Relaxed structures from a DFT study of one H2 molecule in amorphous Ga2O3

They can include metastable forms, forms that only their symmetry keeps from distorting, and reference structures, such as a clean host or a free molecule. Many lattices were held, and may come from another functional. Learned potentials proposed many of the starting structures, and made any amorphous part.

A cell of the film with one added H2 (42 Ga, 2 H and 63 O atoms), relaxed in r2SCAN+rVV10:
107
Lattice="10.5724 -0.0735 -0.2664 -0.0715 10.5993 0.0797 -0.2648 0.0757 10.5738" pbc="T T T"
Ga 8.102 7.017 -0.152
O 9.807 6.295 -0.12
O 10.144 0.137 0.11
Ga 1.081 9.677 0.201
O 2.133 5.285 0.444
O 4.191 7.054 0.448
O 8.338 8.724 0.518
O 6.706 2.988 0.554
O 5.051 9.76 0.593
Ga 3.117 1.432 0.925
Ga 5.882 4.605 0.86
O 9.363 2.573 1.015
O 6.902 6.214 1.042
O 1.983 2.861 1.198
Ga 0.817 6.481 1.202
Ga 7.716 1.665 1.456
O 0.892 8.275 1.528
O 2.139 10.537 1.494
O 4.492 4.078 2.012
Ga 9.276 9.28 2.07
Ga 9.635 3.949 2.158
O 4.416 1.311 2.269
Ga 2.522 4.368 2.259
Ga 4.25 7.126 2.257
O 0.455 5.137 2.417
Ga 4.768 10.123 2.359
O 8.511 0.335 2.471
O 7.977 4.605 2.643
O 2.776 6.2 2.76
Ga 7.512 6.412 2.887
O 3.691 8.751 2.92
O 8.943 7.634 2.987
Ga 1.847 9.273 3.006
O 6.921 2.124 3.27
Ga 5.095 2.788 3.304
O 0.13 10.058 3.334
O 5.782 6.992 3.409
O 6.176 9.77 3.517
Ga 10.152 0.989 3.728
O 9.619 2.967 3.813
Ga 7.285 0.503 4.195
O 2.305 4.084 4.17
O 5.838 4.266 4.316
O 1.201 7.816 4.296
Ga 7.744 3.938 4.403
Ga 2.034 6.043 4.475
Ga 9.924 6.95 4.524
Ga 5.921 8.342 4.663
O 2.417 10.172 4.722
O 1.118 1.808 4.791
O 8.182 5.956 4.81
O 8.95 0.133 4.891
O 4.513 1.996 4.907
Ga 0.618 3.627 5.131
Ga 2.864 1.274 5.24
O 0.393 5.52 5.224
O 3.506 6.204 5.612
Ga 4.87 4.973 5.668
Ga 1.127 9.228 5.682
O 6.478 0.537 5.933
O 10.031 8.204 5.932
O 7.354 8.416 5.939
O 4.829 8.819 6.041
O 7.62 3.184 6.089
H 9.004 1.329 6.433
Ga 5.917 2.263 6.376
Ga 9.139 9.748 6.533
Ga 7.783 6.673 6.603
O 5.998 6.078 6.669
Ga 3.736 7.591 6.81
O 0.009 3.157 6.899
O 4.776 3.696 6.971
O 2.144 8.428 6.963
O 0.356 10.508 7.033
H 8.836 1.221 7.15
O 2.721 1.677 7.097
Ga 6.218 9.631 7.153
O 9.181 5.624 7.288
Ga 0.902 1.619 7.54
Ga 8.904 3.67 7.503
O 7.947 9.873 7.968
O 5.673 1.834 8.286
Ga 3.799 2.729 8.296
Ga 6.01 5.635 8.496
O 4.092 7.084 8.524
Ga 1.158 8.406 8.479
O 7.332 4.306 8.624
O 8.652 2.12 8.698
O 7.175 7.105 8.721
O 5.141 9.652 8.662
O 2.661 4.132 8.768
Ga 10.199 5.81 8.803
O 1.296 6.602 8.875
O 10.242 8.937 9.103
O 10.265 4.023 9.303
O 0.98 1.81 9.421
Ga 6.996 2.667 9.372
Ga 3.125 5.853 9.627
O 2.312 9.256 9.675
Ga 8.498 9.986 9.707
Ga 5.32 0.502 9.753
O 4.879 4.914 9.762
O 3.827 1.673 9.943
Ga 4.061 8.6 9.871
Ga 9.907 2 10.044
Ga 1.427 3.676 10.023
O 7.122 0.765 10.35

A cell of the film with one added H2 (42 Ga, 2 H and 63 O atoms), relaxed in r2SCAN+rVV10:
107
Lattice="10.5724 -0.0735 -0.2664 -0.0715 10.5993 0.0797 -0.2648 0.0757 10.5738" pbc="T T T"
O 9.816 6.257 -0.107
Ga 8.099 6.925 -0.128
O 10.129 0.098 0.155
Ga 1.069 9.648 0.256
O 2.124 5.285 0.425
O 4.259 7.016 0.483
O 6.59 2.848 0.572
O 8.321 8.64 0.557
O 5.052 9.753 0.658
O 9.192 2.629 0.801
Ga 5.818 4.486 0.838
Ga 3.08 1.408 1.008
O 6.985 6.001 1.074
O 1.953 2.855 1.191
Ga 0.82 6.473 1.207
Ga 7.702 1.589 1.489
O 0.858 8.258 1.587
O 2.075 10.522 1.572
O 4.464 4.017 2.043
Ga 9.685 3.868 2.055
Ga 9.286 9.227 2.105
Ga 2.499 4.349 2.261
Ga 4.277 7.091 2.288
O 4.299 1.258 2.413
O 0.48 5.11 2.38
Ga 4.787 10.108 2.431
O 8.536 0.268 2.526
O 2.793 6.17 2.781
O 8.168 4.543 2.921
Ga 7.549 6.352 2.867
O 3.707 8.715 2.947
O 8.967 7.569 3.001
Ga 1.869 9.213 3.051
O 6.85 2.02 3.215
Ga 5.09 2.743 3.347
O 10.35 2.687 3.297
O 5.837 6.987 3.401
O 0.132 9.939 3.479
O 6.195 9.761 3.593
Ga 10.33 0.906 3.813
Ga 7.336 0.51 4.232
O 2.37 4.052 4.202
O 1.217 7.762 4.346
H 8.882 2.79 4.354
O 5.75 4.296 4.353
Ga 2.017 6.015 4.485
Ga 9.909 6.917 4.569
Ga 7.582 4.27 4.705
Ga 5.958 8.308 4.701
O 2.443 10.123 4.761
O 8.105 6.088 4.933
O 4.545 2.017 5.009
O 8.998 0.382 5.07
H 8.668 2.636 5.067
Ga 0.715 3.549 5.074
O 1.192 1.675 5.217
O 0.34 5.438 5.158
Ga 2.984 1.157 5.397
Ga 4.766 4.938 5.748
O 3.451 6.201 5.67
Ga 1.111 9.199 5.706
O 10.005 8.229 5.913
O 6.507 0.562 5.985
O 7.355 8.464 6.004
O 4.843 8.799 6.066
O 7.465 3.354 6.314
Ga 5.895 2.259 6.48
Ga 9.127 9.779 6.57
O 5.975 6.037 6.711
O -0.08 3.138 6.833
Ga 7.737 6.762 6.777
Ga 3.727 7.601 6.85
O 2.155 8.473 7.002
O 4.751 3.709 7.088
O 2.809 1.557 7.248
Ga 6.205 9.665 7.192
O 0.34 10.438 7.166
O 9.15 5.659 7.323
Ga 0.913 1.617 7.434
Ga 8.941 3.668 7.596
O 7.949 9.869 8.005
O 5.665 1.823 8.367
Ga 3.79 2.699 8.41
Ga 6.022 5.487 8.507
Ga 1.154 8.451 8.507
O 8.661 1.993 8.553
O 4.056 7.097 8.564
O 5.134 9.647 8.708
O 2.617 4.11 8.767
O 7.406 4.282 8.834
Ga 10.214 5.831 8.802
O 1.298 6.623 8.849
O 7.128 7.049 8.756
O 10.242 4.022 9.224
O 10.222 8.866 9.182
O 0.952 1.804 9.375
Ga 7.072 2.571 9.423
Ga 3.092 5.839 9.609
Ga 8.497 9.905 9.747
Ga 5.312 0.489 9.817
O 4.829 4.87 9.761
O 2.305 9.23 9.754
Ga 4.067 8.577 9.92
O 3.816 1.649 10.046
Ga 9.87 1.906 9.96
Ga 1.383 3.639 10.014
O 7.15 0.697 10.364

A cell of the film (42 Ga and 63 O atoms), relaxed in r2SCAN+rVV10:
105
Lattice="10.5724 -0.0735 -0.2664 -0.0715 10.5993 0.0797 -0.2648 0.0757 10.5738" pbc="T T T"
O 9.798 6.262 -0.101
Ga 8.103 7.017 -0.106
O 10.149 0.143 0.144
Ga 1.08 9.686 0.241
O 2.151 5.284 0.482
O 4.216 7.032 0.49
O 8.351 8.729 0.541
O 6.724 2.952 0.552
O 5.053 9.746 0.643
Ga 5.923 4.581 0.874
Ga 3.12 1.417 0.974
O 9.359 2.554 1.004
O 6.904 6.212 1.079
Ga 0.81 6.479 1.212
O 2.006 2.857 1.253
Ga 7.733 1.648 1.492
O 0.853 8.281 1.573
O 2.123 10.532 1.556
O 4.512 4.072 2.017
Ga 9.64 3.942 2.14
Ga 9.297 9.272 2.1
O 4.424 1.301 2.309
Ga 2.55 4.373 2.289
Ga 4.264 7.121 2.295
O 0.451 5.143 2.44
Ga 4.778 10.115 2.41
O 8.52 0.325 2.554
O 7.969 4.581 2.635
O 2.789 6.2 2.796
Ga 7.515 6.39 2.929
O 8.947 7.62 2.999
O 3.692 8.747 2.962
Ga 1.843 9.267 3.061
O 6.92 2.128 3.303
Ga 5.086 2.795 3.328
O 5.789 6.995 3.446
O 0.106 10.034 3.458
O 6.186 9.777 3.57
Ga 10.138 1.001 3.802
O 9.628 2.979 3.809
O 2.32 4.088 4.194
Ga 7.278 0.523 4.27
O 5.833 4.275 4.331
O 1.214 7.805 4.333
Ga 7.732 3.864 4.374
Ga 2.047 6.038 4.508
Ga 9.937 6.944 4.527
Ga 5.903 8.341 4.702
O 1.139 1.819 4.787
O 8.199 5.931 4.809
O 2.424 10.16 4.779
O 4.505 2.007 4.933
O 8.921 0.403 5.101
Ga 0.623 3.627 5.134
Ga 2.862 1.273 5.274
O 0.405 5.517 5.26
Ga 4.879 4.958 5.707
O 3.51 6.185 5.66
Ga 1.102 9.237 5.719
O 9.987 8.248 5.904
O 6.405 0.491 5.971
O 7.341 8.398 5.965
O 7.601 3.096 6.058
O 4.811 8.782 6.093
Ga 5.89 2.223 6.41
Ga 7.804 6.647 6.589
Ga 9.129 9.793 6.565
O 6.032 6.031 6.71
O -0.01 3.107 6.893
Ga 3.689 7.58 6.854
O 4.791 3.679 7.016
O 2.088 8.405 7.006
O 2.726 1.675 7.13
O 0.333 10.531 7.067
Ga 6.207 9.594 7.197
O 9.167 5.548 7.284
Ga 8.874 3.566 7.424
Ga 0.91 1.614 7.587
O 7.94 9.884 7.984
O 5.667 1.795 8.322
Ga 3.814 2.706 8.343
Ga 6.098 5.539 8.514
Ga 1.145 8.335 8.55
O 8.706 1.98 8.57
O 7.392 4.196 8.632
O 4.031 7.095 8.569
O 5.151 9.619 8.717
O 2.682 4.112 8.823
Ga 10.147 5.717 8.823
O 7.208 7.043 8.757
O 1.239 6.536 8.909
O 10.239 8.941 9.136
Ga 7.063 2.552 9.373
O 10.276 3.952 9.386
O 1.018 1.785 9.463
Ga 3.155 5.828 9.669
O 2.297 9.209 9.736
Ga 8.541 9.965 9.71
Ga 5.32 0.477 9.799
O 4.922 4.908 9.774
Ga 4.059 8.578 9.915
O 3.828 1.644 9.988
Ga 9.902 1.999 10.003
Ga 1.453 3.657 10.083
O 7.144 0.749 10.37

A cell of the film (42 Ga and 63 O atoms), relaxed in r2SCAN+rVV10:
105
Lattice="10.8841 0.0371 -0.0836 0.0385 10.5013 -0.0126 -0.0799 -0.0118 10.5327" pbc="T T T"
O 5.494 2.449 -0.015
O 3.312 4.262 0.078
O 9.576 5.054 0.067
O 1.925 6.87 0.158
Ga 5.736 0.442 0.301
O 6.488 5.369 0.264
O 8.66 9.351 0.271
Ga 6.01 7.259 0.779
O 2.183 2.006 0.949
Ga 6.185 3.771 1.153
O 5.696 9.256 1.163
O 0.675 10.356 1.185
Ga 10.359 8.976 1.276
Ga 3.17 7.289 1.434
Ga 8.653 1.676 1.518
O 7.133 0.733 1.648
O 7.96 3.418 1.58
O 0.691 4.827 1.635
Ga 2.469 4.087 1.738
Ga 9.724 4.218 1.784
O 7.651 7.461 1.817
Ga 2.416 0.403 1.918
O 2.959 9.034 2.111
Ga 7.485 9.392 2.067
O 10.21 2.401 2.284
O 4.79 3.908 2.349
O 4.217 0.744 2.524
O 4.929 7.179 2.476
O 0.615 7.895 2.544
O 2.8 5.809 2.644
O 9.268 9.626 2.761
Ga 4.695 9.295 2.896
O 9.639 5.589 3.094
Ga 0.659 6.124 3.072
Ga 8.025 6.517 3.337
O 2.59 3.185 3.393
Ga 4.737 5.56 3.38
Ga 4.325 2.362 3.458
O 1.536 0.421 3.605
O 6.694 5.236 3.595
O 6.354 9.352 3.691
Ga 1.641 9.018 3.813
Ga 0.353 1.855 3.883
O 6.215 2.324 4.035
O 0.499 3.552 4.631
O 3.339 8.782 4.595
Ga 9.663 9.723 4.563
Ga 7.031 3.821 4.771
O 1.293 6.042 4.846
Ga 2.252 4.36 4.912
O 8.043 7.47 4.921
O 10.207 0.954 5
O 8.692 3.152 5.102
O 4.131 4.969 5.063
O 0.229 8.638 5.059
O 4.067 1.858 5.276
Ga 5.796 1.192 5.468
Ga 6.82 8.858 5.459
O 8.191 10.136 5.585
Ga 10.08 4.203 5.67
Ga 8.73 1.414 6.1
O 9.699 5.951 6.088
Ga 0.3 7.06 6.088
O 5.479 10.037 6.098
Ga 3.741 9.437 6.235
O 6.714 4.852 6.341
Ga 7.838 6.394 6.585
O 6.965 1.912 6.666
O 2.371 3.755 6.66
Ga 4.876 4.751 6.798
O 6.358 7.602 6.832
Ga 3.298 2.14 6.946
O 2.773 0.334 7.005
O 10.44 3.546 7.335
O 1.035 7.732 7.571
O 4.847 3.073 7.718
O 9.249 1.187 7.856
O 3.836 8.725 7.995
O 4.34 5.922 8.104
O 9.191 9.071 8.239
Ga 1.231 3.587 8.25
Ga 6.385 2.265 8.432
O 8.369 6.291 8.43
Ga 5.249 7.584 8.387
O 2.481 2.221 8.677
Ga 0.122 8.715 8.736
Ga 9.512 2.752 8.787
Ga 2.883 10.196 8.757
O 1.323 5.291 8.887
O 7.77 3.4 8.989
Ga 8.481 0.077 9.207
O 6.67 0.554 9.201
O 1.071 10.242 9.189
Ga 3.059 5.844 9.545
Ga 8.455 7.881 9.499
O 6.599 7.864 9.622
Ga 7.865 5.085 9.714
O 0.226 2.888 9.778
O 3.857 0.428 10.122
Ga 3.509 2.401 10.195
O 10.33 7.665 10.187
O 9.344 1.317 10.379
Ga 0.292 5.87 10.371
O 4.253 7.106 10.426
Ga 0.482 1.199 10.474

A cell of the film with one added H2 (42 Ga, 2 H and 63 O atoms), relaxed in r2SCAN+rVV10:
107
Lattice="10.8841 0.0371 -0.0836 0.0385 10.5013 -0.0126 -0.0799 -0.0118 10.5327" pbc="T T T"
O 5.502 2.448 -0.03
O 3.312 4.268 0.068
O 9.576 5.059 0.091
O 1.939 6.859 0.165
Ga 5.742 0.44 0.297
O 6.486 5.354 0.276
O 8.672 9.345 0.272
Ga 6.022 7.242 0.787
O 2.184 2.009 0.937
Ga 6.187 3.755 1.164
O 5.699 9.256 1.16
O 0.679 10.356 1.175
Ga 10.36 8.98 1.271
Ga 3.192 7.285 1.424
Ga 8.662 1.667 1.516
O 7.136 0.731 1.645
O 7.962 3.408 1.583
O 0.695 4.829 1.642
Ga 2.47 4.079 1.732
Ga 9.723 4.218 1.798
O 7.66 7.463 1.83
Ga 2.413 0.403 1.904
O 2.97 9.031 2.098
Ga 7.487 9.39 2.072
O 10.216 2.402 2.278
O 4.768 3.88 2.334
O 4.927 7.148 2.438
O 4.212 0.752 2.517
O 0.611 7.895 2.54
O 2.807 5.798 2.651
O 9.274 9.647 2.758
Ga 4.699 9.333 2.876
O 9.64 5.587 3.11
Ga 0.663 6.125 3.076
Ga 8.02 6.51 3.346
O 2.554 3.156 3.383
Ga 4.734 5.532 3.366
Ga 4.303 2.36 3.475
O 1.526 0.427 3.587
O 6.687 5.219 3.572
O 6.35 9.348 3.691
Ga 1.616 9.03 3.798
Ga 0.369 1.875 3.872
O 6.196 2.328 4.048
O 0.481 3.576 4.622
O 3.296 8.833 4.592
Ga 9.67 9.755 4.559
Ga 7.009 3.829 4.782
O 1.316 6.055 4.847
Ga 2.24 4.347 4.904
H 4.634 7.353 4.922
O 8.014 7.454 4.929
O 10.212 0.982 4.997
O 4.142 4.827 5.03
O 8.676 3.171 5.112
O 0.217 8.646 5.054
O 4.041 1.819 5.278
H 5.212 7.05 5.3
Ga 5.786 1.189 5.476
Ga 6.834 8.868 5.472
O 8.191 10.156 5.572
Ga 10.07 4.219 5.672
Ga 8.726 1.433 6.097
O 9.715 5.972 6.096
Ga 0.321 7.072 6.087
O 5.471 10.027 6.088
Ga 3.724 9.456 6.239
O 6.695 4.89 6.336
Ga 7.862 6.408 6.62
O 6.955 1.918 6.669
O 2.352 3.75 6.658
Ga 4.861 4.726 6.795
Ga 3.279 2.138 6.947
O 6.474 7.678 6.944
O 2.755 0.335 7.022
O 10.428 3.548 7.332
O 1.066 7.75 7.564
O 4.837 3.061 7.72
O 9.244 1.184 7.851
O 3.854 8.734 7.995
O 4.332 5.933 8.071
O 9.207 9.063 8.239
Ga 1.219 3.593 8.251
Ga 6.38 2.26 8.442
Ga 5.26 7.587 8.422
O 8.414 6.266 8.452
O 2.471 2.23 8.68
Ga 0.138 8.711 8.736
Ga 9.505 2.748 8.785
Ga 2.89 10.192 8.768
O 1.316 5.299 8.883
O 7.767 3.399 8.99
Ga 8.486 0.067 9.203
O 6.674 0.542 9.197
O 1.078 10.243 9.191
Ga 3.059 5.848 9.53
Ga 8.477 7.869 9.5
Ga 7.869 5.077 9.733
O 6.629 7.836 9.653
O 0.217 2.895 9.777
O 3.862 0.433 10.124
Ga 3.514 2.408 10.187
O 10.349 7.665 10.187
O 9.346 1.311 10.373
Ga 0.296 5.866 10.382
O 4.269 7.115 10.384
Ga 0.485 1.202 10.463

A cell of the film with one added H2 (42 Ga, 2 H and 63 O atoms), relaxed in r2SCAN+rVV10:
107
Lattice="10.8841 0.0371 -0.0836 0.0385 10.5013 -0.0126 -0.0799 -0.0118 10.5327" pbc="T T T"
O 5.5 2.454 0.002
O 3.311 4.265 0.074
O 9.576 5.052 0.052
O 1.93 6.884 0.145
Ga 5.753 0.455 0.305
O 6.482 5.369 0.252
O 8.661 9.354 0.269
Ga 6.01 7.257 0.777
O 2.19 2.003 0.954
Ga 6.18 3.782 1.159
O 5.704 9.264 1.161
Ga 10.362 8.971 1.279
O 0.637 10.392 1.252
Ga 3.162 7.304 1.432
Ga 8.656 1.695 1.493
O 7.958 3.432 1.576
O 0.696 4.843 1.625
O 7.153 0.733 1.651
Ga 2.476 4.104 1.736
Ga 9.725 4.234 1.77
O 7.64 7.446 1.807
Ga 2.414 0.416 1.946
O 2.963 9.05 2.113
Ga 7.488 9.384 2.055
O 10.226 2.422 2.236
O 4.779 3.926 2.348
O 4.218 0.751 2.538
O 4.925 7.198 2.483
O 0.645 7.894 2.531
O 2.799 5.825 2.642
O 9.254 9.535 2.766
Ga 4.704 9.3 2.889
O 9.643 5.596 3.087
Ga 0.665 6.13 3.073
Ga 8.024 6.513 3.331
O 2.581 3.196 3.385
Ga 4.73 5.579 3.385
Ga 4.317 2.378 3.455
O 1.545 0.431 3.642
O 6.685 5.239 3.592
O 6.362 9.366 3.692
Ga 0.335 1.858 3.847
Ga 1.64 9.018 3.814
O 6.203 2.328 4.026
O 0.496 3.529 4.643
O 3.325 8.769 4.611
Ga 9.633 9.682 4.559
O 10.074 0.967 4.848
Ga 7.01 3.825 4.774
O 1.288 6.026 4.848
Ga 2.247 4.35 4.916
O 8.037 7.457 4.916
O 0.22 8.615 5.04
O 8.674 3.177 5.117
O 4.126 4.971 5.062
O 4.049 1.868 5.272
Ga 5.765 1.174 5.441
Ga 6.816 8.847 5.459
O 8.202 10.088 5.638
Ga 10.08 4.201 5.675
Ga 8.691 1.409 6.064
O 9.703 5.95 6.094
Ga 0.308 7.051 6.094
O 5.473 10.022 6.09
O 6.701 4.854 6.344
Ga 3.743 9.409 6.253
O 6.935 1.901 6.634
Ga 7.839 6.388 6.583
O 2.383 3.759 6.667
H 0.594 10.238 6.71
Ga 4.864 4.752 6.8
O 6.356 7.592 6.832
O 2.833 0.33 7.044
Ga 3.308 2.143 6.959
H 0.08 0.147 7.123
O 10.456 3.538 7.333
O 1.053 7.729 7.57
O 4.85 3.077 7.728
O 9.211 1.204 7.829
O 3.843 8.704 8.011
O 4.34 5.92 8.111
Ga 1.24 3.588 8.258
O 9.222 9.075 8.253
Ga 6.395 2.262 8.408
O 8.373 6.295 8.427
Ga 5.263 7.572 8.392
O 2.484 2.224 8.685
Ga 0.153 8.713 8.748
Ga 9.515 2.752 8.781
Ga 2.919 10.181 8.79
O 1.323 5.293 8.888
O 7.772 3.403 8.971
Ga 8.48 0.074 9.197
O 6.673 0.56 9.195
O 1.131 10.195 9.296
Ga 3.06 5.851 9.544
Ga 8.468 7.881 9.501
O 6.609 7.865 9.623
Ga 7.861 5.084 9.705
O 0.23 2.88 9.776
O 3.884 0.44 10.133
Ga 3.519 2.403 10.2
O 10.334 7.664 10.198
O 9.343 1.318 10.356
Ga 0.297 5.872 10.372
O 4.256 7.109 10.434
Ga 0.49 1.204 10.503

A cell of the film with one added H2 (42 Ga, 2 H and 63 O atoms), relaxed in r2SCAN+rVV10:
107
Lattice="10.8841 0.0371 -0.0836 0.0385 10.5013 -0.0126 -0.0799 -0.0118 10.5327" pbc="T T T"
O 5.548 2.461 -0.027
O 3.343 4.238 0.088
O 9.611 5.098 0.086
O 1.962 6.773 0.236
Ga 5.77 0.447 0.286
O 6.54 5.366 0.28
O 8.693 9.345 0.257
Ga 6.046 7.253 0.78
O 2.214 1.992 0.933
O 5.716 9.255 1.15
O 0.751 10.323 1.113
Ga 6.235 3.763 1.158
Ga 10.403 8.977 1.252
Ga 8.7 1.661 1.519
Ga 3.217 7.228 1.5
O 7.166 0.733 1.629
O 8.013 3.408 1.573
Ga 2.482 4.056 1.74
O 0.719 4.801 1.668
Ga 9.763 4.208 1.785
O 7.688 7.47 1.813
Ga 2.436 0.394 1.917
O 2.989 9.002 2.133
Ga 7.52 9.4 2.054
O 10.255 2.385 2.281
O 4.841 3.888 2.353
O 4.242 0.728 2.51
O 4.978 7.173 2.509
O 0.631 7.88 2.537
O 2.855 5.755 2.686
O 9.317 9.667 2.733
Ga 4.732 9.281 2.898
O 9.656 5.576 3.105
Ga 0.659 6.111 3.08
Ga 8.053 6.519 3.332
Ga 4.369 2.344 3.449
O 2.625 3.151 3.394
Ga 4.79 5.537 3.388
O 1.546 0.402 3.586
O 6.737 5.227 3.595
O 6.4 9.357 3.675
Ga 1.68 8.997 3.805
Ga 0.402 1.868 3.882
O 6.266 2.315 4.029
Ga 9.715 9.755 4.538
O 0.536 3.578 4.606
O 3.381 8.778 4.593
Ga 7.069 3.815 4.777
O 1.327 6.059 4.844
Ga 2.298 4.374 4.891
O 8.089 7.476 4.91
O 10.265 0.973 5.011
O 0.261 8.645 5.046
O 8.736 3.159 5.097
O 4.177 4.964 5.071
O 4.117 1.865 5.273
Ga 6.876 8.868 5.44
Ga 5.845 1.201 5.473
O 8.235 10.159 5.555
Ga 10.122 4.218 5.654
Ga 8.772 1.429 6.096
O 9.743 5.963 6.094
Ga 0.341 7.076 6.088
O 5.533 10.041 6.082
Ga 3.792 9.451 6.22
O 6.756 4.859 6.341
O 2.401 3.764 6.64
Ga 7.885 6.399 6.579
O 7.006 1.933 6.669
Ga 4.917 4.757 6.804
O 6.412 7.611 6.815
Ga 3.327 2.153 6.936
O 2.812 0.345 6.977
O 10.477 3.555 7.319
O 1.06 7.78 7.567
O 4.878 3.082 7.722
O 9.281 1.197 7.852
O 3.884 8.739 7.967
O 4.389 5.928 8.117
Ga 1.264 3.609 8.236
O 9.168 9.082 8.205
Ga 5.295 7.598 8.348
Ga 6.418 2.277 8.44
O 8.409 6.295 8.43
O 2.501 2.243 8.662
Ga 0.106 8.798 8.667
Ga 2.877 10.213 8.729
Ga 9.551 2.762 8.773
O 1.373 5.318 8.862
O 7.814 3.41 8.989
O 1.022 10.362 9.063
Ga 8.507 0.091 9.201
O 6.704 0.557 9.189
Ga 8.483 7.886 9.489
Ga 3.112 5.815 9.57
O 6.618 7.855 9.615
Ga 7.905 5.091 9.718
O 0.249 2.93 9.781
O 3.916 0.474 10.052
O 10.394 7.703 10.136
H 2.397 8.603 10.103
Ga 3.55 2.401 10.175
Ga 0.313 5.884 10.337
Ga 0.516 1.217 10.444
O 9.387 1.313 10.376
H 2.935 9.058 10.37
O 4.281 7.043 10.487

A cell of the film with one added H2 (42 Ga, 2 H and 63 O atoms), relaxed in r2SCAN+rVV10:
107
Lattice="10.8841 0.0371 -0.0836 0.0385 10.5013 -0.0126 -0.0799 -0.0118 10.5327" pbc="T T T"
Ga 0.596 1.216 -0.003
O 5.453 2.486 0.108
O 3.271 4.267 0.12
O 9.565 5.065 0.097
O 1.905 6.894 0.226
O 6.466 5.353 0.261
O 8.656 9.355 0.283
Ga 5.754 0.536 0.375
Ga 5.999 7.218 0.773
O 2.186 1.953 0.999
O 5.73 9.28 1.087
Ga 6.178 3.806 1.225
O 0.678 10.342 1.247
Ga 10.383 8.951 1.303
Ga 3.15 7.314 1.503
Ga 8.65 1.685 1.552
O 7.957 3.428 1.608
O 7.149 0.732 1.737
O 0.682 4.827 1.675
Ga 2.472 4.131 1.791
Ga 9.723 4.215 1.81
O 7.657 7.409 1.772
Ga 2.382 0.387 2.036
Ga 7.532 9.361 1.995
O 3.014 9.053 2.215
O 10.19 2.395 2.35
O 4.769 3.955 2.405
O 4.938 7.175 2.481
O 4.215 0.772 2.569
O 0.635 7.879 2.578
O 2.774 5.841 2.708
Ga 4.79 9.359 2.758
O 9.264 9.543 2.776
O 9.629 5.574 3.123
Ga 0.653 6.113 3.124
Ga 8.015 6.504 3.328
O 2.565 3.201 3.417
Ga 4.71 5.599 3.443
Ga 4.305 2.406 3.497
O 6.684 5.231 3.637
O 6.405 9.261 3.591
O 1.498 0.375 3.714
Ga 1.493 8.974 3.938
Ga 0.252 1.761 3.965
O 6.179 2.306 4.08
Ga 9.47 9.595 4.611
O 0.495 3.401 4.77
Ga 6.997 3.803 4.808
O 2.972 8.427 4.834
O 1.189 5.925 4.907
O 8.024 7.464 4.913
O 10.056 0.835 5.004
Ga 2.22 4.306 4.973
O 4.098 4.969 5.1
O 0.037 8.536 5.099
O 8.636 3.105 5.209
O 4.018 1.94 5.327
Ga 6.695 8.775 5.386
Ga 5.688 1.137 5.476
O 8.024 10.078 5.643
Ga 10.057 4.146 5.728
O 5.218 9.915 5.741
Ga 8.632 1.344 6.139
O 9.628 5.895 6.097
Ga 0.24 6.997 6.139
Ga 3.532 9.319 6.265
O 6.667 4.805 6.387
Ga 7.794 6.357 6.588
O 6.854 1.765 6.721
O 2.401 3.796 6.746
Ga 4.813 4.738 6.838
O 6.271 7.528 6.777
Ga 3.275 2.142 7.017
O 2.775 0.333 7.056
O 10.455 3.585 7.412
O 1.004 7.72 7.585
H 5.982 9.701 7.582
O 4.824 3.078 7.805
O 9.233 1.216 7.878
O 3.765 8.683 8.04
O 4.316 5.91 8.159
Ga 1.239 3.616 8.324
O 9.198 9.099 8.271
H 6.211 9.792 8.282
O 8.361 6.308 8.432
Ga 5.219 7.572 8.38
Ga 6.391 2.313 8.456
O 2.451 2.219 8.736
Ga 9.526 2.768 8.831
Ga 0.129 8.717 8.761
Ga 2.898 10.197 8.809
O 1.312 5.327 8.938
O 7.786 3.434 8.98
O 1.083 10.232 9.246
Ga 8.534 0.106 9.26
O 6.791 0.737 9.392
Ga 8.443 7.891 9.503
Ga 3.041 5.871 9.601
O 6.584 7.821 9.613
Ga 7.863 5.106 9.728
O 0.231 2.906 9.846
O 3.921 0.463 10.098
O 10.318 7.676 10.218
Ga 3.494 2.403 10.25
O 9.392 1.322 10.435
Ga 0.281 5.882 10.422
O 4.224 7.121 10.474
